Relaxed structures from a DFT study of these cases:
- the reaction MoCl5 → MoCl4* + Cl* at a full inhibitor layer of aniline (bound by aniline + OH* → C6H6N* + H2O; 2.7 per nm²), less one molecule per cell, on amorphous TiO2 with 4.1 OH per nm²
- the reaction O-H* + MoCl5 → O-MoCl4* + HCl at a full inhibitor layer of aniline (bound by aniline + OH* → C6H6N* + H2O; 2.7 per nm²), less one molecule per cell, on amorphous TiO2 with 4.1 OH per nm²
- MoCl5 adsorbed on a full inhibitor layer of aniline (bound by aniline + OH* → C6H6N* + H2O; 2.7 per nm²), less one molecule per cell, on amorphous TiO2 with 4.1 OH per nm²
- the reaction O-H* + MoCl5 → O-MoCl4* + HCl at a full inhibitor layer of aniline (bound by aniline + OH* → C6H6N* + H2O; 2.7 per nm²) on amorphous TiO2 with 4.1 OH per nm²
- the reaction [C6H6N]* + MoCl5 → Cl* + [C6H6N]MoCl4 at a full inhibitor layer of aniline (bound by aniline + OH* → C6H6N* + H2O; 2.7 per nm²), less one molecule per cell, on amorphous TiO2 with 4.1 OH per nm²
- the reaction [C6H6N]* + MoCl5 → Cl* + [C6H6N]MoCl4 at a full inhibitor layer of aniline (bound by aniline + OH* → C6H6N* + H2O; 2.7 per nm²) on amorphous TiO2 with 4.1 OH per nm²
- the reaction MoCl5 → MoCl4* + Cl* at a full inhibitor layer of aniline (bound by aniline + OH* → C6H6N* + H2O; 2.7 per nm²) on amorphous TiO2 with 4.1 OH per nm²
- MoCl5 adsorbed on a full inhibitor layer of aniline (bound by aniline + OH* → C6H6N* + H2O; 2.7 per nm²) on amorphous TiO2 with 4.1 OH per nm²

They can include metastable forms and reference structures, such as a clean host or a free molecule. Learned potentials proposed many of the starting structures, and made any amorphous part.

A slab (C24Cl4H25MoN4O71Ti36, net moment 1 μB), relaxed in r2SCAN+rVV10 with the first 47 atoms held:
165
Lattice="13 0 0 -6.5 11.2583 0 0 0 30" pbc="T T F"
O 7.145 3.862 6
O -3.152 5.491 6.403
O 4.19 3.112 6.476
O 3.922 0.177 6.751
Ti 8.773 4.061 6.781
O -2.293 8.465 6.923
O 9.6 2.466 7.042
Ti 5.65 3.967 7.07
Ti -2.344 6.75 7.475
Ti 3.905 1.723 7.724
O 5.365 5.664 7.66
Ti -2.189 10.043 7.885
O -0.652 6.258 7.987
Ti 9.406 1.253 8.396
O 8.118 4.448 8.43
O 4.618 8.38 8.356
O 4.009 11.092 8.418
O 5.609 2.754 8.466
O 7.615 0.843 8.588
O 2.293 1.978 8.579
O -0.467 9.516 8.633
O -3.709 9.711 8.83
Ti 5.281 6.845 9.042
O 4.681 0.531 9.054
O -3.212 6.684 9.059
O 7.301 7.459 9.077
O 1.489 4.777 9.332
O 6.505 10.214 9.357
Ti 4.756 9.804 9.48
Ti 6.247 1.338 9.596
Ti 8.244 5.801 9.605
Ti 0.101 5.889 9.558
Ti -5.105 9.102 9.731
O 9.809 2.031 9.945
O 3.756 6.204 9.909
Ti 1.299 1.832 10.098
Ti 0.307 9.35 10.187
O 2.165 9.78 10.227
O -0.526 1.768 10.281
O 6.402 5.481 10.282
O 0.693 7.411 10.531
Ti 2.87 4.807 10.566
O -1.097 5.112 10.661
O 4.293 3.589 10.766
O 5.373 8.192 10.752
O -0.17 11.157 10.923
O 1.778 0.325 10.963
O 6.792 2.564 11.13
Ti 10.992 1.421 11.197
O 8.914 5.066 11.169
O 1.805 3.084 11.339
O -1.388 8.965 11.252
O 4.385 10.732 11.267
Ti 5.809 4.235 11.425
O -4.349 8.729 11.407
Ti -2.446 4.957 11.855
Ti 2.652 10.164 11.972
O 10.676 3.053 12.148
O 1.925 5.527 12.088
O 8.773 0.748 12.195
O 4.631 5.586 12.305
Ti 1.51 7.305 12.287
O 3.11 8.135 12.298
Ti -2.8 8.574 12.327
Ti 5.041 7.503 12.353
O 0.924 9.373 12.441
O -2.406 6.752 12.578
Ti -0.732 10.495 12.613
Ti 2.148 0.059 12.724
O -2.683 10.602 12.737
Ti 7.489 1.878 12.792
O 6.763 6.923 13.019
O 11.962 1.189 13.073
Ti 1.798 3.362 13.213
O 6.208 3.917 13.35
O 6.201 0.79 13.443
O 5.454 8.93 13.481
O -5.578 10.278 13.54
O 2.105 1.624 13.585
O -2.252 4.728 13.828
Ti -1.541 2.954 13.885
O 0.536 6.906 13.911
O -1.19 9.104 13.905
O 3.492 10.438 13.938
Ti 5.434 10.79 13.887
O 0.187 3.645 13.955
H 0.263 5.977 13.996
Ti 7.272 8.293 14.047
Ti 4.63 5.008 14.117
O -3.825 8.117 14.074
O 8.34 2.779 14.172
O 3.151 4.014 14.242
Ti -2.948 6.42 14.461
O 4.104 6.737 14.501
Ti 7.319 4.258 14.951
O 8.55 5.541 15.105
Ti -0.397 8.278 15.227
O 10.677 2.228 15.321
O 8.086 0.452 15.49
O 1.296 8.977 15.451
H 0.577 2.044 15.595
O 5.798 5.09 15.578
O -1.641 6.888 15.578
Ti 2.697 10.128 15.574
O 6.649 7.911 15.714
N 5.894 10.907 15.705
Ti 9.014 1.85 16.05
Ti 4.911 7.386 16.021
H 2.232 6.398 16.095
H 5.492 10.037 16.076
O 4.015 8.913 16.22
C 0.801 1.477 16.485
O 7.468 3.067 16.507
H -0.914 10.456 16.506
C 0.248 0.202 16.647
N -1.098 9.48 16.74
H -0.022 5.64 16.754
N 9.924 0.251 17.104
H 10.915 0.473 17.113
C 2.024 6.143 17.129
H 2.062 2.997 17.308
C 1.636 2.01 17.454
C 0.761 5.724 17.5
N 4.334 6.529 17.707
H 1.203 10.114 17.663
C -5.951 10.735 17.813
H -1.848 7.22 17.89
H 6.629 9.743 17.943
C -1.545 9.359 18.004
Cl 9.734 3.213 18.12
C 3.073 6.183 18.08
Cl 4.939 3.34 18.305
H 5.096 0.22 18.446
Mo 7.254 3.456 18.375
H 5.029 6.312 18.417
C 3.065 10.971 18.355
C -1.888 8.085 18.538
C 1.896 10.216 18.493
C 1.928 1.287 18.607
C 1.38 0.02 18.779
C 0.483 5.365 18.821
C -1.652 10.5 18.846
H -0.507 5.021 19.093
Cl 7.484 5.598 19.075
H 11.312 0.45 19.363
H 2.586 1.71 19.356
C 2.779 5.806 19.411
C 3.912 11.112 19.46
C 1.602 9.58 19.692
H -4.891 10.7 19.667
C 1.505 5.414 19.77
H 0.706 8.976 19.769
C -2.291 7.975 19.853
Cl 7.336 1.872 19.981
H 3.578 5.825 20.144
H -2.559 7.001 20.245
C -2.034 10.362 20.159
C -2.357 9.102 20.675
C 3.601 10.493 20.66
H 1.304 5.128 20.795
C 2.452 9.716 20.782
H -2.082 11.24 20.794
H 4.265 10.616 21.508
H -2.663 9.002 21.709
H 2.222 9.221 21.717

A slab (C24Cl5H26MoN4O71Ti36, net moment 1 μB), relaxed in r2SCAN+rVV10 with the first 47 atoms held:
167
Lattice="13 0 0 -6.5 11.2583 0 0 0 30" pbc="T T F"
O 7.145 3.862 6
O -3.152 5.491 6.403
O 4.19 3.112 6.476
O 3.922 0.177 6.751
Ti 8.773 4.061 6.781
O -2.293 8.465 6.923
O 9.6 2.466 7.042
Ti 5.65 3.967 7.07
Ti -2.344 6.75 7.475
Ti 3.905 1.723 7.724
O 5.365 5.664 7.66
Ti -2.189 10.043 7.885
O -0.652 6.258 7.987
Ti 9.406 1.253 8.396
O 8.118 4.448 8.43
O 4.618 8.38 8.356
O 4.009 11.092 8.418
O 5.609 2.754 8.466
O 7.615 0.843 8.588
O 2.293 1.978 8.579
O -0.467 9.516 8.633
O -3.709 9.711 8.83
Ti 5.281 6.845 9.042
O 4.681 0.531 9.054
O -3.212 6.684 9.059
O 7.301 7.459 9.077
O 1.489 4.777 9.332
O 6.505 10.214 9.357
Ti 4.756 9.804 9.48
Ti 6.247 1.338 9.596
Ti 8.244 5.801 9.605
Ti 0.101 5.889 9.558
Ti -5.105 9.102 9.731
O 9.809 2.031 9.945
O 3.756 6.204 9.909
Ti 1.299 1.832 10.098
Ti 0.307 9.35 10.187
O 2.165 9.78 10.227
O -0.526 1.768 10.281
O 6.402 5.481 10.282
O 0.693 7.411 10.531
Ti 2.87 4.807 10.566
O -1.097 5.112 10.661
O 4.293 3.589 10.766
O 5.373 8.192 10.752
O -0.17 11.157 10.923
O 1.778 0.325 10.963
O 6.792 2.584 11.057
Ti 10.981 1.412 11.206
O 8.926 5.075 11.164
O 1.799 3.083 11.344
O -1.368 8.976 11.254
O 4.438 10.687 11.29
Ti 5.788 4.255 11.437
O -4.334 8.775 11.407
Ti -2.437 4.962 11.857
Ti 2.692 10.12 11.962
O 8.902 0.731 12.074
O 10.76 3.078 12.116
O 1.9 5.529 12.08
Ti 1.506 7.301 12.296
Ti 5.07 7.467 12.347
O 3.122 8.094 12.331
Ti -2.786 8.608 12.319
O 4.62 5.561 12.381
O 0.942 9.366 12.439
Ti 7.593 1.85 12.602
O -2.385 6.781 12.563
Ti -0.694 10.503 12.633
Ti 2.135 0.019 12.718
O -2.654 10.64 12.738
O 6.802 6.95 12.966
O 11.841 1.177 13.136
Ti 1.728 3.32 13.212
O 6.176 3.892 13.325
O 6.436 0.717 13.473
O -5.632 10.249 13.51
O 2.03 1.582 13.575
O 5.399 8.864 13.55
O 8.498 2.963 13.682
O -2.26 4.749 13.839
Ti -1.636 2.958 13.928
O -1.188 9.114 13.917
Ti 5.376 10.753 13.883
O 0.11 3.582 13.965
O 0.588 6.959 13.972
O 3.423 10.439 13.968
H 0.319 6.034 14.091
O -3.807 8.186 14.054
Ti 7.271 8.285 14.06
O 3.097 3.989 14.205
Ti 4.656 4.841 14.194
Ti -2.931 6.485 14.42
O 4.274 6.54 14.705
Ti 7.564 4.168 14.757
O 8.498 5.679 14.917
Ti -0.411 8.317 15.259
H 7.31 0.826 15.399
O 10.582 2.297 15.453
O 1.237 9.146 15.491
H 0.543 2.044 15.611
O -1.631 6.923 15.576
Ti 2.7 10.174 15.65
O 8.198 0.635 15.745
O 5.873 4.563 15.721
O 6.678 7.911 15.744
N 5.827 10.918 15.696
Cl 5.095 1.722 16.111
H 2.308 6.263 16.107
Ti 4.94 7.447 16.144
H 5.462 10.028 16.051
O 3.947 8.92 16.236
O 7.967 3.245 16.308
C 0.702 1.494 16.525
H -1.029 10.49 16.611
C 0.132 0.227 16.674
Ti 9.34 1.981 16.729
H 0.021 5.62 16.777
N -1.181 9.492 16.791
C 2.065 6.147 17.158
N 9.919 0.076 17.383
H 10.931 0.193 17.434
H 1.915 3.018 17.41
Mo 6.182 3.497 17.407
C 1.47 2.039 17.54
C 0.779 5.791 17.535
N 4.385 6.536 17.748
H -1.954 7.166 17.804
H 1.127 10.01 17.809
C -6.146 10.773 17.866
C -1.71 9.309 18.01
H 6.427 9.782 17.984
C 3.08 6.283 18.126
Cl 10.461 3.02 18.396
H 4.847 0.158 18.518
Cl 7.281 5.301 18.478
H 5.065 6.334 18.478
C -2.064 8.007 18.473
Cl 7.319 1.774 18.597
C 3.016 10.7 18.586
C 1.672 1.337 18.725
C 1.801 10.014 18.658
C 1.112 0.074 18.881
C 0.458 5.586 18.876
C -1.9 10.424 18.881
Cl 4.501 3.478 18.953
H -0.54 5.271 19.154
H 2.27 1.775 19.514
C 2.74 6.09 19.476
H 11.276 0.027 19.667
C -2.563 7.843 19.745
C 3.847 10.728 19.709
C 1.448 5.747 19.839
H 0.502 8.801 19.847
C 1.438 9.347 19.818
H -5.23 10.771 19.794
H -2.85 6.854 20.08
H 3.511 6.201 20.229
C -2.367 10.228 20.157
C -2.704 8.943 20.599
H -2.483 11.078 20.819
H 1.215 5.589 20.886
C 2.272 9.367 20.928
C 3.472 10.066 20.869
H -3.087 8.799 21.602
H 4.124 10.101 21.734
H 1.988 8.842 21.832

A slab (C24Cl5H26MoN4O71Ti36, net moment 1 μB), relaxed in r2SCAN+rVV10 with the first 47 atoms held:
167
Lattice="13 0 0 -6.5 11.2583 0 0 0 30" pbc="T T F"
O 7.145 3.862 6
O -3.152 5.491 6.403
O 4.19 3.112 6.476
O 3.922 0.177 6.751
Ti 8.773 4.061 6.781
O -2.293 8.465 6.923
O 9.6 2.466 7.042
Ti 5.65 3.967 7.07
Ti -2.344 6.75 7.475
Ti 3.905 1.723 7.724
O 5.365 5.664 7.66
Ti -2.189 10.043 7.885
O -0.652 6.258 7.987
Ti 9.406 1.253 8.396
O 8.118 4.448 8.43
O 4.618 8.38 8.356
O 4.009 11.092 8.418
O 5.609 2.754 8.466
O 7.615 0.843 8.588
O 2.293 1.978 8.579
O -0.467 9.516 8.633
O -3.709 9.711 8.83
Ti 5.281 6.845 9.042
O 4.681 0.531 9.054
O -3.212 6.684 9.059
O 7.301 7.459 9.077
O 1.489 4.777 9.332
O 6.505 10.214 9.357
Ti 4.756 9.804 9.48
Ti 6.247 1.338 9.596
Ti 8.244 5.801 9.605
Ti 0.101 5.889 9.558
Ti -5.105 9.102 9.731
O 9.809 2.031 9.945
O 3.756 6.204 9.909
Ti 1.299 1.832 10.098
Ti 0.307 9.35 10.187
O 2.165 9.78 10.227
O -0.526 1.768 10.281
O 6.402 5.481 10.282
O 0.693 7.411 10.531
Ti 2.87 4.807 10.566
O -1.097 5.112 10.661
O 4.293 3.589 10.766
O 5.373 8.192 10.752
O -0.17 11.157 10.923
O 1.778 0.325 10.963
O 6.792 2.584 11.057
Ti 10.981 1.411 11.206
O 8.926 5.076 11.164
O 1.799 3.082 11.346
O -1.367 8.976 11.254
O 4.438 10.686 11.29
Ti 5.789 4.255 11.437
O -4.333 8.774 11.406
Ti -2.437 4.963 11.857
Ti 2.692 10.119 11.962
O 8.902 0.73 12.074
O 10.76 3.079 12.115
O 1.899 5.53 12.079
Ti 1.504 7.3 12.298
Ti 5.068 7.466 12.346
O 3.121 8.094 12.331
Ti -2.786 8.608 12.32
O 4.619 5.56 12.382
O 0.942 9.367 12.438
Ti 7.593 1.848 12.601
O -2.383 6.781 12.564
Ti -0.694 10.502 12.634
Ti 2.134 0.017 12.717
O -2.655 10.64 12.738
O 6.801 6.948 12.964
O 11.841 1.177 13.133
Ti 1.728 3.315 13.213
O 6.176 3.891 13.326
O 6.436 0.717 13.473
O -5.634 10.246 13.506
O 2.028 1.578 13.578
O 5.398 8.861 13.55
O 8.498 2.963 13.681
O -2.259 4.749 13.838
Ti -1.636 2.957 13.926
O -1.188 9.117 13.92
Ti 5.376 10.752 13.879
O 0.11 3.579 13.968
O 0.587 6.961 13.973
O 3.423 10.438 13.967
H 0.316 6.037 14.094
O -3.807 8.186 14.053
Ti 7.271 8.283 14.058
O 3.098 3.985 14.204
Ti 4.655 4.84 14.194
Ti -2.929 6.485 14.42
O 4.269 6.538 14.708
Ti 7.565 4.168 14.755
O 8.499 5.678 14.916
Ti -0.412 8.32 15.264
H 7.311 0.824 15.401
O 10.582 2.296 15.451
O 1.24 9.143 15.493
H 0.522 2.059 15.64
O -1.63 6.922 15.576
Ti 2.701 10.173 15.649
O 8.199 0.633 15.748
O 5.873 4.565 15.722
O 6.678 7.906 15.742
N 5.831 10.917 15.69
H 5.461 10.027 16.043
Cl 5.1 1.724 16.118
H 2.309 6.259 16.106
Ti 4.94 7.445 16.143
O 3.952 8.921 16.234
O 7.968 3.245 16.306
C 0.712 1.485 16.533
H -1.033 10.487 16.617
C 0.154 0.209 16.663
Ti 9.343 1.981 16.729
H 0.026 5.599 16.771
N -1.178 9.488 16.797
C 2.066 6.135 17.156
N 9.93 0.079 17.377
H 10.942 0.199 17.418
H 1.938 2.993 17.427
Mo 6.188 3.502 17.407
C 1.504 2.006 17.541
C 0.782 5.77 17.531
N 4.383 6.535 17.751
H -1.944 7.16 17.815
H 1.129 10.038 17.826
C -6.09 10.727 17.83
H 6.492 9.73 17.933
C -1.685 9.3 18.026
C 3.08 6.273 18.125
Cl 10.468 3.022 18.391
H 4.89 0.146 18.544
Cl 7.29 5.309 18.468
H 5.062 6.339 18.484
C -2.035 7.999 18.49
Cl 7.331 1.781 18.6
C 3.04 10.695 18.578
C 1.743 1.273 18.7
C 1.82 10.02 18.662
C 1.193 0.004 18.838
C 0.461 5.557 18.871
C -1.852 10.411 18.906
Cl 4.515 3.482 18.962
H -0.535 5.235 19.147
H 2.362 1.693 19.483
C 2.739 6.073 19.475
H 4.828 11.242 19.633
H -5.119 10.677 19.73
C 3.893 10.696 19.685
C 1.449 5.721 19.836
C -2.505 7.83 19.773
C 1.472 9.338 19.818
H 0.531 8.801 19.857
H -2.788 6.839 20.109
H 3.509 6.187 20.229
C -2.29 10.21 20.193
C -2.622 8.924 20.636
C 3.533 10.019 20.842
H 1.217 5.557 20.882
C 2.327 9.331 20.913
H -2.387 11.057 20.861
H -2.982 8.777 21.647
H 4.202 10.032 21.694
H 2.055 8.794 21.813

A slab (C24H26N4O71Ti36), relaxed in r2SCAN+rVV10 with the first 47 atoms held:
161
Lattice="13 0 0 -6.5 11.2583 0 0 0 30" pbc="T T F"
O 7.145 3.862 6
O -3.152 5.491 6.403
O 4.19 3.112 6.476
O 3.922 0.177 6.751
Ti 8.773 4.061 6.781
O -2.293 8.465 6.923
O 9.6 2.466 7.042
Ti 5.65 3.967 7.07
Ti -2.344 6.75 7.475
Ti 3.905 1.723 7.724
O 5.365 5.664 7.66
Ti -2.189 10.043 7.885
O -0.652 6.258 7.987
Ti 9.406 1.253 8.396
O 8.118 4.448 8.43
O 4.618 8.38 8.356
O 4.009 11.092 8.418
O 5.609 2.754 8.466
O 7.615 0.843 8.588
O 2.293 1.978 8.579
O -0.467 9.516 8.633
O -3.709 9.711 8.83
Ti 5.281 6.845 9.042
O 4.681 0.531 9.054
O -3.212 6.684 9.059
O 7.301 7.459 9.077
O 1.489 4.777 9.332
O 6.505 10.214 9.357
Ti 4.756 9.804 9.48
Ti 6.247 1.338 9.596
Ti 8.244 5.801 9.605
Ti 0.101 5.889 9.558
Ti -5.105 9.102 9.731
O 9.809 2.031 9.945
O 3.756 6.204 9.909
Ti 1.299 1.832 10.098
Ti 0.307 9.35 10.187
O 2.165 9.78 10.227
O -0.526 1.768 10.281
O 6.402 5.481 10.282
O 0.693 7.411 10.531
Ti 2.87 4.807 10.566
O -1.097 5.112 10.661
O 4.293 3.589 10.766
O 5.373 8.192 10.752
O -0.17 11.157 10.923
O 1.778 0.325 10.963
O 6.791 2.582 11.058
Ti 10.987 1.414 11.193
O 8.901 5.047 11.16
O -1.363 8.976 11.322
O 4.393 10.715 11.264
O 1.807 3.075 11.352
Ti 5.806 4.26 11.439
O -4.386 8.728 11.422
Ti -2.455 4.951 11.833
Ti 2.673 10.148 11.956
O 10.713 3.061 12.125
O 1.957 5.526 12.093
O 8.786 0.732 12.155
Ti 1.534 7.306 12.287
Ti -2.851 8.572 12.329
O 4.688 5.61 12.353
Ti 5.077 7.522 12.374
O 3.144 8.144 12.355
O -2.417 6.761 12.543
O 0.955 9.355 12.454
Ti 2.151 0.072 12.728
Ti 7.461 1.862 12.664
Ti -0.735 10.393 12.666
O -2.709 10.577 12.746
O 6.812 6.968 12.991
O 11.871 1.184 13.079
Ti 1.85 3.362 13.219
O 6.332 3.901 13.298
O 6.259 0.768 13.448
O 5.479 8.953 13.539
O 2.132 1.619 13.612
O -5.575 10.305 13.608
O -2.271 4.717 13.791
Ti -1.487 2.991 13.869
O 0.22 3.651 13.941
O 0.561 6.921 13.879
H 0.354 5.984 14.029
Ti 7.315 8.309 14.045
O 3.522 10.521 14.037
Ti 5.486 10.822 13.962
O 8.389 2.637 14.105
O -3.764 8.182 14.068
O -1.103 9.245 14.081
O 3.245 4.015 14.172
Ti 4.748 4.986 14.174
Ti -2.912 6.426 14.423
O 4.322 6.712 14.643
H 7.117 0.402 14.862
Ti 7.475 4.194 15.004
O 8.527 5.633 15.014
O 10.751 2.385 15.41
Ti -0.318 8.211 15.352
O 7.864 0.367 15.497
O -1.571 6.787 15.493
O 1.394 8.884 15.546
O 5.881 4.73 15.633
Ti 2.722 10.074 15.632
N 12.486 0.215 15.665
O 6.751 7.972 15.735
H 11.816 0.989 15.771
Ti 9.003 1.9 15.818
H -4.505 10.474 15.754
Ti 5.005 7.576 16.126
O 4.056 9.082 16.393
O 8.09 3.216 16.524
H -3.425 8.286 16.584
C 0.387 0.269 16.727
C -4.825 10.985 16.652
N 9.676 0.35 17.103
N -0.867 8.82 17.119
H 2.102 2.759 17.165
H 0.026 4.129 17.215
H 10.672 0.227 17.258
C 2.158 3.829 17.323
C 0.996 4.595 17.346
H 4.3 3.826 17.445
C 3.398 4.425 17.486
C 3.509 5.817 17.647
C 1.093 5.967 17.558
H 0.188 6.56 17.643
C -3.132 8.066 17.602
H -0.092 9.252 17.618
H -2.938 10.734 17.613
N 4.757 6.457 17.671
C 2.332 6.578 17.708
C -3.939 11.133 17.709
H 5.511 5.788 17.808
H 7.134 0.913 17.85
C 0.021 0.954 17.901
H 2.404 7.646 17.882
H 12.053 1.441 17.962
C -1.821 8.349 18.016
H 7.924 7.387 18.147
C 2.499 11.17 18.275
C 7.673 0.277 18.54
C -4.069 7.579 18.498
C 2.175 0.516 18.881
C 0.898 1.055 18.97
H 4.192 10.047 18.98
C 3.172 10.349 19.191
C -1.496 8.143 19.366
H 2.869 0.611 19.707
H -0.484 8.346 19.699
C 0.55 11.098 19.702
C -3.734 7.373 19.833
H 6.025 0.133 19.894
H 0.587 1.585 19.862
C -2.443 7.665 20.26
C 2.54 9.922 20.349
H 8.528 6.999 20.532
C 1.227 10.295 20.613
H 3.078 9.289 21.044
H -2.165 7.508 21.296
H 0.734 9.961 21.517

A slab (C24Cl5H26MoN4O71Ti36, net moment 1 μB), relaxed in r2SCAN+rVV10 with the first 47 atoms held:
167
Lattice="13 0 0 -6.5 11.2583 0 0 0 30" pbc="T T F"
O 7.145 3.862 6
O -3.152 5.491 6.403
O 4.19 3.112 6.476
O 3.922 0.177 6.751
Ti 8.773 4.061 6.781
O -2.293 8.465 6.923
O 9.6 2.466 7.042
Ti 5.65 3.967 7.07
Ti -2.344 6.75 7.475
Ti 3.905 1.723 7.724
O 5.365 5.664 7.66
Ti -2.189 10.043 7.885
O -0.652 6.258 7.987
Ti 9.406 1.253 8.396
O 8.118 4.448 8.43
O 4.618 8.38 8.356
O 4.009 11.092 8.418
O 5.609 2.754 8.466
O 7.615 0.843 8.588
O 2.293 1.978 8.579
O -0.467 9.516 8.633
O -3.709 9.711 8.83
Ti 5.281 6.845 9.042
O 4.681 0.531 9.054
O -3.212 6.684 9.059
O 7.301 7.459 9.077
O 1.489 4.777 9.332
O 6.505 10.214 9.357
Ti 4.756 9.804 9.48
Ti 6.247 1.338 9.596
Ti 8.244 5.801 9.605
Ti 0.101 5.889 9.558
Ti -5.105 9.102 9.731
O 9.809 2.031 9.945
O 3.756 6.204 9.909
Ti 1.299 1.832 10.098
Ti 0.307 9.35 10.187
O 2.165 9.78 10.227
O -0.526 1.768 10.281
O 6.402 5.481 10.282
O 0.693 7.411 10.531
Ti 2.87 4.807 10.566
O -1.097 5.112 10.661
O 4.293 3.589 10.766
O 5.373 8.192 10.752
O -0.17 11.157 10.923
O 1.778 0.325 10.963
O 6.793 2.592 11.052
Ti 10.987 1.408 11.193
O 8.909 5.039 11.154
O 4.389 10.717 11.254
O 1.809 3.075 11.352
Ti 5.805 4.267 11.449
O -4.429 8.697 11.422
O -1.343 8.96 11.364
Ti -2.45 4.934 11.834
Ti 2.674 10.139 11.962
O 10.709 3.049 12.14
O 1.947 5.522 12.095
O 8.794 0.718 12.169
Ti 1.524 7.305 12.291
Ti -2.881 8.547 12.294
O 4.671 5.604 12.377
Ti 5.081 7.518 12.358
O 3.142 8.124 12.373
O -2.419 6.746 12.53
O 0.961 9.35 12.453
Ti 2.18 0.095 12.732
Ti 7.469 1.869 12.654
Ti -0.734 10.391 12.693
O -2.708 10.522 12.761
O 6.808 6.943 12.96
O 11.885 1.177 13.088
Ti 1.873 3.386 13.22
O 6.363 3.916 13.299
O 6.248 0.805 13.419
O 5.518 8.983 13.43
O 2.205 1.646 13.61
O -5.544 10.338 13.598
O -2.239 4.718 13.802
Ti -1.477 2.979 13.879
O 0.235 3.632 13.937
O 0.515 6.932 13.87
H 0.275 5.999 13.995
O -3.733 8.184 14.036
Ti 7.326 8.318 13.967
Ti 5.507 10.815 13.962
O 8.408 2.619 14.11
O 3.561 10.474 14.053
O 3.244 4.075 14.193
Ti 4.784 4.997 14.198
O -0.97 9.421 14.242
Ti -2.92 6.427 14.412
H 7.17 0.335 14.785
O 4.451 6.691 14.792
Ti 7.508 4.156 15.026
O 8.533 5.624 15.017
O 7.915 0.295 15.421
O 10.777 2.346 15.417
Ti -0.284 8.215 15.401
O -1.603 6.854 15.492
O 1.495 8.796 15.533
O 6.749 8.007 15.616
Ti 2.768 10.013 15.646
N 12.485 0.119 15.708
O 5.889 4.602 15.674
H -4.578 10.201 15.747
Ti 9.029 1.848 15.807
H 11.874 0.93 15.862
Ti 5.107 7.54 16.327
O 4.115 8.98 16.45
O 8.152 3.18 16.522
C -4.91 10.597 16.695
C -6.158 11.224 16.8
N 9.625 0.262 17.119
H 1.84 2.099 17.078
C 1.837 3.175 17.191
H -0.307 3.347 17.213
H 3.978 3.318 17.24
H 5.014 5.246 17.219
N -0.647 8.723 17.237
C 0.637 3.878 17.26
C 3.036 3.853 17.274
H -3.085 7.58 17.329
H 10.607 0.144 17.353
C 0.637 5.267 17.385
C 3.046 5.252 17.398
C 1.834 5.961 17.435
H 6.943 0.625 17.489
H -0.303 5.801 17.455
N 4.288 5.921 17.492
H 1.851 7.038 17.534
H 0.102 9.33 17.57
H -3.093 10.057 17.674
C -4.064 10.524 17.79
C -0.014 0.521 18.04
H 12.066 1.089 18.134
C -2.518 7.508 18.248
C 8.882 0.187 18.34
C -1.254 8.11 18.335
C 7.499 0.407 18.39
Cl 6.349 7.433 18.432
C -4.445 11.041 19.024
C 0.824 0.417 19.14
Cl 5.913 4.144 19.25
H 8.965 6.387 19.252
C -3.057 6.845 19.34
H 4.127 10.962 19.5
C 3.063 11.17 19.53
C 6.831 0.369 19.608
H 5.763 0.553 19.626
Mo 4.504 5.97 19.611
Cl 3.287 7.937 19.594
C -0.575 8.065 19.564
H 0.401 8.534 19.647
H -3.787 10.956 19.879
H 0.521 0.856 20.083
C -2.363 6.781 20.545
C -1.125 7.406 20.653
C 2.384 11.128 20.738
C 7.515 0.104 20.787
Cl 2.978 4.821 20.81
H -2.791 6.259 21.392
Cl 5.735 6.608 21.416
H -0.574 7.373 21.586
H 2.931 10.901 21.644
H 6.987 0.076 21.731
